Relaxed structures from a DFT study of one Re atom on free-standing graphene with a four-atom hole (one C and its three neighbours) whose 6 rim atoms each carry one H

They can include metastable forms and reference structures, such as a clean host or a free molecule. Learned potentials proposed many of the starting structures, and made any amorphous part.

A slab (C68H6Re, net moment 1 μB), relaxed in r2SCAN+rVV10:
75
Lattice="14.7285 0 0 -7.3642 12.7552 0 0 0 14" pbc="T T F"
H -6.277 11.1 5.601
H -5.386 12.642 5.602
C 2.5 0.083 6.542
C 8.543 10.549 6.541
H 0.419 1.698 6.58
H 6.104 11.544 6.578
C -4.908 9.884 6.846
C -3.654 10.613 6.792
C -3.65 12.063 6.846
C 2.5 1.502 6.907
C 1.313 2.206 6.911
C 7.313 9.838 6.904
C 6.11 10.514 6.907
C 4.937 0.01 7.14
C 9.824 8.473 7.139
C -2.441 9.912 7.101
C 3.706 2.152 7.237
C -2.448 8.499 7.244
C 7.354 8.47 7.234
C -1.221 10.625 7.244
C 4.928 1.423 7.263
C 1.237 3.548 7.329
C -3.682 7.784 7.26
C 8.596 7.775 7.261
C 4.91 9.91 7.325
C -1.218 12.051 7.261
C 7.368 0.003 7.412
C 6.14 2.126 7.421
C 3.689 3.551 7.421
C 8.592 6.374 7.42
C 11.045 6.372 7.412
C -1.226 7.791 7.397
C 6.134 7.785 7.418
C 0.002 8.502 7.43
C 0.004 9.921 7.396
C 7.364 1.418 7.465
C 6.137 3.545 7.5
C 2.46 4.257 7.459
C 4.915 4.256 7.515
C 7.36 4.254 7.531
C -2.457 5.663 7.503
C -0.001 5.653 7.539
C 7.362 5.667 7.499
C 9.818 5.668 7.464
C -1.229 6.373 7.498
C 1.229 6.375 7.527
C 6.136 6.371 7.513
C 1.23 7.793 7.504
C 2.458 8.503 7.526
C 4.908 8.496 7.456
C 2.468 9.929 7.537
C 1.231 10.632 7.497
C 1.231 12.051 7.502
C 9.811 0.007 7.637
C 8.581 2.131 7.564
C 8.586 3.546 7.559
C 0 4.235 7.555
C 9.808 4.258 7.565
C 12.263 4.255 7.638
C 2.456 5.671 7.559
C 4.911 5.668 7.562
C 3.681 6.378 7.582
C 3.681 7.792 7.557
C 3.696 10.637 7.551
C 9.802 1.425 7.66
C 11.031 3.553 7.661
C 11.009 2.147 7.761
C -1.24 3.531 7.763
C 3.687 12.063 7.76
C 12.215 1.45 8.031
C 12.187 0.047 8.107
C 13.416 2.176 8.108
Re -5.399 11.62 8.103
H -0.42 1.639 8.398
H 5.734 12.297 8.399

A slab (C68H6Re, net moment 1 μB), relaxed in r2SCAN+rVV10:
75
Lattice="14.7285 0 0 -7.3642 12.7552 0 0 0 14" pbc="T T F"
H -6.186 11.458 5.128
H 6.104 11.573 5.519
C 8.562 10.471 5.565
C 7.325 9.833 5.793
C 6.102 10.529 5.802
C -4.952 9.893 5.945
C 7.334 8.458 6.135
C -3.716 10.636 6.136
C 8.564 7.773 6.22
C 9.789 8.486 6.178
C -2.483 9.924 6.233
C 4.906 9.927 6.216
H 0.384 1.578 6.313
C -3.711 7.792 6.321
C 6.107 7.783 6.304
C -2.48 8.502 6.307
C 4.889 8.502 6.339
C -1.253 10.63 6.331
C 7.341 0.004 6.422
C 7.333 5.666 6.426
C 6.107 6.373 6.423
C 8.562 6.367 6.371
C 11.015 6.381 6.447
C -1.254 7.797 6.438
C -0.023 8.508 6.443
C -0.018 9.924 6.406
C -3.701 12.028 6.383
C -1.249 12.046 6.357
C -2.478 12.745 6.417
C 4.894 1.418 6.527
C 7.336 1.418 6.474
C 6.108 2.126 6.503
C 8.551 2.132 6.533
C 1.273 2.153 6.498
C 6.106 3.547 6.512
C 8.555 3.549 6.524
C 4.888 4.264 6.535
C 7.33 4.253 6.486
C 4.885 5.677 6.51
C 9.785 5.671 6.457
C 3.659 6.388 6.539
C 1.207 7.801 6.494
C 3.663 7.803 6.469
C 2.436 8.513 6.461
C 2.453 9.939 6.461
C 1.211 10.636 6.457
C 3.684 10.651 6.469
C 1.207 12.055 6.466
C 9.787 0.012 6.598
C 9.773 1.428 6.632
C 2.46 1.464 6.583
C 3.686 2.154 6.586
C 1.202 3.549 6.648
C 3.663 3.562 6.576
C 2.43 4.266 6.626
C 9.776 4.262 6.552
C -2.488 5.675 6.573
C 2.43 5.682 6.605
C -1.259 6.383 6.573
C 1.201 6.382 6.579
H -5.864 12.325 6.616
C 10.994 3.561 6.698
C 12.225 4.266 6.736
C -0.032 5.663 6.659
C 3.667 12.07 6.724
C 2.471 0.024 6.769
C 10.972 2.155 6.79
C -0.038 4.25 6.79
C -1.292 3.554 6.982
C 12.147 0.051 7.146
C 12.156 1.461 7.144
C 13.323 2.212 7.379
H 5.686 12.291 7.447
H -0.574 1.704 7.841
Re -4.924 12.688 8.872

A slab (C68H6Re, net moment 1 μB), relaxed in r2SCAN+rVV10:
75
Lattice="14.7285 0 0 -7.3642 12.7552 0 0 0 14" pbc="T T F"
H -6.069 10.533 5.266
H 0.407 0.181 5.524
C 8.591 10.421 6.359
H 6.048 11.462 6.382
C 7.33 9.764 6.808
H 0.415 1.767 6.942
C -4.863 9.859 6.92
C 6.141 10.481 6.883
Re -6.73 12.24 6.983
C 2.483 0.075 7.074
C -3.68 10.621 7.088
C -3.676 12.072 7.123
C -4.874 8.482 7.204
C 4.918 0.007 7.325
C 2.522 1.495 7.278
C 1.337 2.227 7.303
C 8.617 7.757 7.298
C 7.376 8.434 7.25
C -2.447 9.924 7.321
C -3.655 7.79 7.426
C -2.436 8.509 7.443
C 4.934 9.91 7.379
C -1.214 10.635 7.425
C -1.213 12.054 7.411
C 7.379 0.006 7.522
C 4.94 1.428 7.474
C 3.737 2.163 7.508
C 8.616 6.372 7.507
C 6.154 7.776 7.495
C 4.932 8.499 7.537
C 7.384 1.424 7.576
C 6.16 2.131 7.577
C 7.385 5.668 7.607
C 9.844 5.668 7.593
C -3.66 6.379 7.583
C 6.16 6.371 7.632
C -1.205 7.802 7.607
C 0.02 8.513 7.621
C 0.018 9.931 7.554
C 2.493 9.937 7.637
C 1.249 10.64 7.608
C 3.726 10.641 7.611
C 1.247 12.056 7.591
C 9.833 0.012 7.706
C 9.827 1.428 7.747
C 8.602 2.135 7.661
C 6.16 3.548 7.655
C 8.608 3.548 7.671
C 1.258 3.566 7.675
C 3.715 3.567 7.671
C 4.941 4.266 7.704
C 7.384 4.255 7.655
C 9.832 4.263 7.694
C -2.437 5.676 7.717
C 4.935 5.676 7.729
C -1.209 6.39 7.731
C 1.25 7.805 7.695
C 3.706 7.804 7.692
C 2.483 8.514 7.668
C 11.053 3.561 7.819
C 2.49 4.274 7.75
C 0.018 5.671 7.807
C 2.482 5.687 7.801
C 1.25 6.39 7.768
C 3.709 6.389 7.765
C 3.713 12.07 7.816
C 11.03 2.15 7.89
C -2.448 4.267 7.852
C 0.017 4.257 7.868
C -1.226 3.549 8.04
C 12.207 0.047 8.19
C 12.23 1.453 8.186
C 13.41 2.193 8.369
H 5.746 12.277 8.49
H -0.446 1.667 8.734

A slab (C68H6Re, net moment 3 μB), relaxed in r2SCAN+rVV10:
75
Lattice="14.7285 0 0 -7.3642 12.7552 0 0 0 14" pbc="T T F"
H -5.335 11.61 4.65
H 14.681 0.035 6.128
Re -5.988 11.971 6.178
C 2.558 0.094 7.387
C 8.564 10.492 7.367
H 0.405 1.647 7.586
H 6.139 11.578 7.551
C 2.505 1.488 7.742
C 7.328 9.839 7.713
C -4.903 9.883 7.705
C -3.648 12.059 7.717
C 1.307 2.182 7.83
C 6.127 10.529 7.797
C -3.678 10.626 7.781
C 4.929 -0.001 7.964
C 4.931 1.424 8.047
C 3.72 2.152 8.021
C 8.596 7.771 8.03
C -4.899 8.486 7.952
C 7.36 8.456 7.996
C -2.452 9.918 8.013
C -3.674 7.786 8.107
C -2.449 8.501 8.124
C -1.223 10.624 8.124
C -1.217 12.043 8.11
C 6.145 2.124 8.19
C 1.241 3.535 8.206
C 6.143 3.543 8.248
C 3.697 3.552 8.197
C 7.367 5.663 8.24
C -3.678 6.374 8.239
C 8.596 6.37 8.179
C 6.136 7.776 8.175
C 4.914 8.491 8.245
C 4.923 9.911 8.175
C 0.005 12.753 8.238
C 7.368 1.415 8.255
C 8.59 3.543 8.329
C 7.366 4.25 8.277
C 2.467 4.253 8.269
C 4.921 4.254 8.266
C 4.916 5.665 8.313
C 9.823 5.666 8.253
C 6.14 6.365 8.255
C -1.221 7.789 8.265
C 1.236 7.789 8.347
C 3.689 7.788 8.349
C 0.006 8.499 8.295
C 0.008 9.918 8.261
C 1.235 10.629 8.349
C 1.232 12.047 8.344
C 8.583 2.128 8.354
C 0.006 4.229 8.442
C 9.812 4.257 8.355
C 0.005 5.647 8.403
C -2.454 5.664 8.354
C 2.463 5.666 8.362
C -1.224 6.371 8.361
C 1.234 6.37 8.365
C 3.689 6.373 8.356
C 2.465 8.501 8.354
C 2.477 9.927 8.384
C 3.706 10.635 8.415
C 9.812 0.005 8.481
C 9.804 1.422 8.485
C 11.033 3.553 8.491
C 12.264 4.255 8.494
C 11.008 2.147 8.608
C 3.688 12.062 8.633
C -1.24 3.531 8.654
C 12.205 1.455 8.922
C 12.176 0.051 9.007
C 13.404 2.184 9.023
H -0.44 1.656 9.35
H 5.713 12.302 9.326

A slab (C68H6Re, net moment 3 μB), relaxed in r2SCAN+rVV10:
75
Lattice="14.7285 0 0 -7.3642 12.7552 0 0 0 14" pbc="T T F"
H -0.216 0.371 5.599
H -6.199 11.408 5.695
H 6.101 11.539 6.172
C 8.573 10.523 6.332
C 6.122 10.516 6.521
C -4.907 9.925 6.599
C 7.351 9.854 6.563
C -3.662 10.652 6.645
C 2.564 0.114 6.745
C -3.634 12.074 6.675
C 4.962 0.03 6.802
C -2.434 9.941 6.816
C 7.405 0.023 6.948
C 4.995 1.449 6.93
C -4.884 8.52 6.857
C -2.426 8.524 6.949
C 7.384 8.485 6.908
C 4.937 9.925 6.949
C -1.198 10.65 6.887
C -1.182 12.068 6.855
Re 0.691 0.358 6.99
C 7.416 1.44 6.987
C 2.627 1.521 6.998
C 3.814 2.203 7.05
C 6.202 2.155 6.997
C -3.655 7.818 6.973
C 8.62 7.805 6.952
C 0.03 9.939 7.023
C 1.26 12.066 7.045
C 8.624 2.153 7.08
C 6.185 3.573 7.098
C 8.626 3.568 7.108
C 7.402 4.278 7.111
C 7.399 5.693 7.123
C 9.85 5.694 7.106
C -3.653 6.402 7.096
C 8.624 6.397 7.071
C -1.2 7.812 7.094
C 6.162 7.804 7.077
C 0.026 8.521 7.103
C 4.935 8.51 7.107
C 2.494 9.947 7.139
C 1.255 10.65 7.083
C 9.838 0.025 7.177
C 9.837 1.442 7.189
C 1.354 2.148 7.214
C 3.749 3.6 7.196
C 4.962 4.295 7.183
C 9.845 4.281 7.153
C -2.428 5.689 7.211
C 4.95 5.702 7.229
C -1.199 6.396 7.23
C 6.172 6.397 7.161
C 1.256 7.813 7.192
C 3.711 7.813 7.215
C 2.482 8.521 7.172
C 3.715 10.652 7.151
C 11.034 2.164 7.347
C 11.063 3.573 7.273
C -2.438 4.278 7.336
C 2.497 4.274 7.306
C 0.026 5.675 7.341
C 2.49 5.691 7.314
C 1.256 6.392 7.289
C 3.716 6.4 7.271
C 3.701 12.076 7.349
C 1.264 3.555 7.375
C 0.027 4.254 7.472
C -1.23 3.553 7.571
C 12.208 1.457 7.694
C 12.173 0.06 7.762
C 13.396 2.192 7.88
H 5.694 12.298 8.105
H -0.52 1.695 8.401
H -7.063 12.334 8.401

A slab (C68H6Re, net moment 1 μB), relaxed in r2SCAN+rVV10:
75
Lattice="14.7285 0 0 -7.3642 12.7552 0 0 0 14" pbc="T T F"
H 5.93 11.078 5.069
H -6.157 11.365 5.514
C 6.055 10.525 6.01
C 8.519 10.546 6.226
C 7.312 9.834 6.319
H 0.436 1.652 6.589
C -4.946 9.946 6.636
C 4.854 9.899 6.591
C 7.333 8.471 6.723
C 6.116 7.788 6.836
C 4.878 8.51 6.811
C 9.796 8.539 6.842
C -3.723 10.664 6.78
C -3.686 12.109 6.84
C 4.926 0.044 6.931
C 2.528 0.122 6.86
C 2.52 1.51 6.909
C 1.314 2.212 6.868
C 8.57 7.809 6.868
C -2.491 9.959 6.919
C 3.681 10.645 6.872
H -5.801 12.41 6.945
C 7.378 0.026 7.024
C 4.939 1.458 7.023
C 3.737 2.196 7.033
C 6.13 6.397 7.02
C 8.583 6.402 7.026
C -3.705 7.835 6.997
C 3.662 7.816 7.016
C -2.479 8.54 6.997
C 2.438 8.525 7.014
C 2.447 9.943 6.973
C -0.018 9.95 7.027
C -1.245 10.661 6.973
C 1.219 10.655 7.024
C -1.22 12.081 6.963
C 1.241 12.07 7.036
C 9.846 0.012 7.116
C 7.381 1.445 7.077
C 8.605 2.149 7.138
C 6.164 2.16 7.084
C 1.234 3.571 7.137
C 3.702 3.597 7.121
C 6.151 3.576 7.119
C 4.926 4.295 7.132
C 7.372 4.279 7.123
C 4.907 5.699 7.109
C 7.362 5.694 7.065
C 9.812 5.698 7.111
C -3.698 6.414 7.104
C 3.675 6.405 7.124
C -1.248 7.826 7.093
C 1.207 7.817 7.09
C -0.02 8.531 7.07
C 3.721 12.065 7.126
C 9.829 1.438 7.183
C 8.597 3.568 7.152
C 2.466 4.291 7.179
C 9.817 4.281 7.182
C -2.472 5.704 7.196
C -0.016 5.688 7.231
C 2.451 5.702 7.187
C -1.244 6.41 7.191
C 1.214 6.404 7.165
C 11.039 2.148 7.299
C 11.039 3.57 7.276
C -2.472 4.289 7.308
C -0.014 4.272 7.306
C 12.253 1.432 7.537
C -1.252 3.574 7.479
C 4.952 12.735 7.482
Re 6.655 11.64 7.565
C 13.39 2.201 7.788
H -0.478 1.696 8.204
H 6.384 10.79 8.931

A slab (C68H6Re, net moment 3 μB), relaxed in r2SCAN+rVV10:
75
Lattice="14.7285 0 0 -7.3642 12.7552 0 0 0 14" pbc="T T F"
H 0.002 0.579 5.424
H -6.134 11.588 5.644
H 6.134 11.588 5.642
C 6.131 10.566 5.998
C 8.597 10.566 6
C 7.363 9.896 6.101
C 4.92 9.956 6.35
C 7.363 0.044 6.437
C 7.363 8.51 6.399
C -4.922 9.956 6.355
C 7.363 1.464 6.476
C 6.151 2.177 6.545
C 8.575 2.177 6.538
C 6.134 7.825 6.499
C 8.592 7.825 6.5
C -4.911 8.537 6.503
C 4.909 8.537 6.5
C -2.464 9.966 6.534
C -0.001 9.961 6.544
C 2.462 9.966 6.528
C -3.686 10.675 6.527
C -1.226 10.671 6.516
C 1.224 10.671 6.512
C 3.684 10.674 6.519
C -1.221 12.087 6.466
C 1.219 12.087 6.46
C 4.93 0.048 6.568
C 9.796 0.048 6.557
C 4.939 1.464 6.628
C 9.787 1.464 6.616
C 6.141 3.59 6.595
C 8.585 3.59 6.59
C 7.363 4.297 6.583
C 7.363 5.711 6.59
C 6.135 6.414 6.592
C 8.591 6.414 6.591
C -3.685 7.837 6.62
C 3.683 7.837 6.619
C -2.456 8.543 6.596
C -0.001 8.543 6.634
C 2.454 8.542 6.593
C 4.914 4.301 6.686
C 9.812 4.301 6.678
C 4.911 5.716 6.672
C 9.816 5.715 6.668
C -3.685 6.421 6.711
C 3.684 6.422 6.713
C -1.228 7.835 6.68
C 1.227 7.835 6.68
C -3.655 12.094 6.725
C 3.652 12.094 6.714
C 3.746 2.185 6.817
C 10.981 2.185 6.801
C 3.703 3.599 6.814
C 11.023 3.598 6.802
C -2.46 5.715 6.829
C 2.458 5.716 6.833
C -1.228 6.418 6.818
C 1.226 6.419 6.82
C -2.466 4.301 6.936
C 2.464 4.302 6.945
C -0.001 5.705 6.913
Re 0.003 0.839 7.101
C 2.582 1.472 7.121
C 12.145 1.471 7.105
C -1.249 3.591 7.116
C 1.248 3.593 7.124
C -0.001 4.288 7.079
C 2.614 0.078 7.175
C 12.111 0.079 7.163
C 1.333 2.176 7.237
C 13.395 2.173 7.223
H -5.57 12.281 7.642
H 5.565 12.284 7.636
H 7.357 12.734 8.576

A slab (C68H6Re, net moment 3 μB), relaxed in r2SCAN+rVV10:
75
Lattice="14.7285 0 0 -7.3642 12.7552 0 0 0 14" pbc="T T F"
H 1.615 0.129 5.148
H 8.063 11.291 5.146
Re -6.583 12.302 6.409
H 0.403 1.699 7.016
H 6.092 11.555 7.016
C 2.541 0.062 7.063
C 8.58 10.521 7.062
C 1.337 2.181 7.345
C -4.9 9.89 7.284
C 6.142 10.505 7.343
C -3.67 10.621 7.318
C -3.653 12.052 7.284
C 2.534 1.462 7.378
C 7.364 9.827 7.377
C -4.893 8.483 7.546
C -2.444 9.913 7.536
C -2.431 12.749 7.547
C -2.441 8.495 7.648
C -1.214 10.619 7.648
C 4.943 1.41 7.683
C 3.732 2.138 7.678
C 1.248 3.525 7.743
C -3.669 7.781 7.66
C 8.613 7.767 7.682
C 7.378 8.452 7.678
C 4.934 9.91 7.742
C -1.211 12.039 7.66
C 7.378 1.408 7.847
C 6.156 2.115 7.817
C 3.707 3.541 7.83
C 9.833 5.659 7.846
C -3.67 6.368 7.796
C 8.609 6.364 7.816
C -1.214 7.784 7.778
C 6.15 7.772 7.83
C 0.014 8.494 7.806
C 0.015 9.912 7.778
C 0.013 12.747 7.797
C 8.595 2.121 7.939
C 6.152 3.534 7.888
C 8.601 3.536 7.933
C 0.01 4.224 7.949
C 2.476 4.241 7.864
C 4.931 4.246 7.904
C 7.375 4.244 7.912
C 9.823 4.249 7.938
C 0.012 5.642 7.914
C -2.444 5.658 7.882
C 2.47 5.658 7.939
C 4.926 5.658 7.945
C 7.378 5.657 7.888
C -1.215 6.365 7.873
C 1.243 6.364 7.9
C 6.151 6.36 7.904
C 1.245 7.783 7.873
C 3.698 7.785 7.939
C 2.473 8.495 7.899
C 4.928 8.488 7.863
C 2.482 9.921 7.914
C 1.243 10.623 7.873
C 3.709 10.632 7.948
C 1.241 12.041 7.883
C 9.815 1.416 8.039
C 11.044 3.545 8.038
C -2.453 4.249 8.021
C 3.697 6.367 7.96
C 2.456 12.753 8.021
C 11.022 2.138 8.146
C -1.23 3.526 8.163
C 3.694 12.055 8.162
C 12.223 1.445 8.44
C 12.19 0.042 8.527
C 13.421 2.175 8.529
H -0.419 1.653 8.854
H 5.723 12.289 8.851
